Relaxed surfaces of Gd11SrCeCu3O24 (P1)

Miller indices refer to the conventional cell with roughly a = 7.0 Å, b = 7.3 Å, c = 11.1 Å, alpha = 90.8°, beta = 90.4°, gamma = 102.7°. A slab's termination, or an adsorbate's site, needn't be the most stable one. Unless it was free, the lattice is the bulk crystal's, which may come from another functional.

A (01-1) slab (2 Ce, 6 Cu, 22 Gd, 48 O and 2 Sr atoms, net moment 14 μB), relaxed in r2SCAN with the first 35 atoms held:
80
Lattice="6.9817 0 0 1.5951 13.1591 0 0 0 26.5615" pbc="T T F"
O 2.093 3.181 10.977
O 5.852 12.84 11.243
O 5.247 5.916 11.371
Gd 7.38 4.633 11.503
Sr 8.071 11.499 11.569
Gd 2.027 0.953 11.705
Cu 5.313 1.198 11.681
Cu 5.975 7.587 11.695
Gd 2.438 7.661 11.697
O 6.831 9.221 11.948
Gd 4.629 10.519 11.942
Gd 3.971 4.026 12.007
O 6.168 2.759 12.17
O 2.285 5.5 12.375
O 4.499 8.28 12.578
O 3.197 12.014 12.555
O 3.917 1.796 12.734
O 6.923 4.79 13.827
O 1.366 1.262 13.905
O 7.529 11.627 13.936
O 2.024 7.895 13.954
O 5.167 10.671 14.324
Gd 6.695 2.563 14.403
O 4.006 4.183 14.351
Gd 7.354 9.404 14.521
Gd 1.998 5.498 14.676
Gd 2.64 12.286 14.767
Cu 6.082 12.28 14.805
Gd 3.252 2.05 15.022
Ce 3.976 8.66 14.962
O 5.987 7.673 15.071
O 5.417 0.715 15.187
Gd 5.536 5.467 15.446
O 2.374 10.09 15.448
O 1.523 3.346 15.612
O 0.563 2.264 7.931
O 3.049 5.024 7.891
O 1.608 8.524 7.898
O 3.688 11.699 7.995
O 5.164 1.318 8.436
Gd 1.474 6.395 8.394
O 5.462 8.023 8.416
Gd 0.381 0.115 8.559
Gd 3.558 9.4 8.67
Cu 6.079 2.931 8.774
Gd 2.57 3.006 8.799
O 7.513 11.519 8.848
Ce 5.525 12.538 8.893
Gd 4.851 5.905 9.036
O 7.005 4.588 9.067
Gd 7.058 9.258 9.32
O 2.358 0.806 9.445
O 4.64 3.611 9.737
O 3.105 7.067 9.672
O 5.243 10.5 9.832
O 7.401 7.07 10.584
O 2.661 9.737 10.715
O 6.839 0.593 10.8
O 4.617 12.976 15.709
O 3.596 6.643 15.807
O 5.833 3.258 16.59
O 1 5.875 16.807
O 6.883 9.972 16.888
O 2.089 12.497 16.951
O 4.341 9.067 17.283
O 3.683 2.064 17.435
Gd 5.797 0.742 17.464
Gd 0.942 3.687 17.681
Cu 4.378 3.773 17.673
Sr 6.516 7.684 17.734
Gd 2.15 10.207 17.703
Cu 5.355 10.629 17.74
O 5.135 5.461 17.809
Gd 2.936 6.572 17.908
Gd 2.337 0.159 17.963
O 6.116 12.262 18.14
O 0.636 1.638 18.431
O 2.895 4.397 18.533
O 1.701 8.217 18.557
O 3.895 11.216 18.692
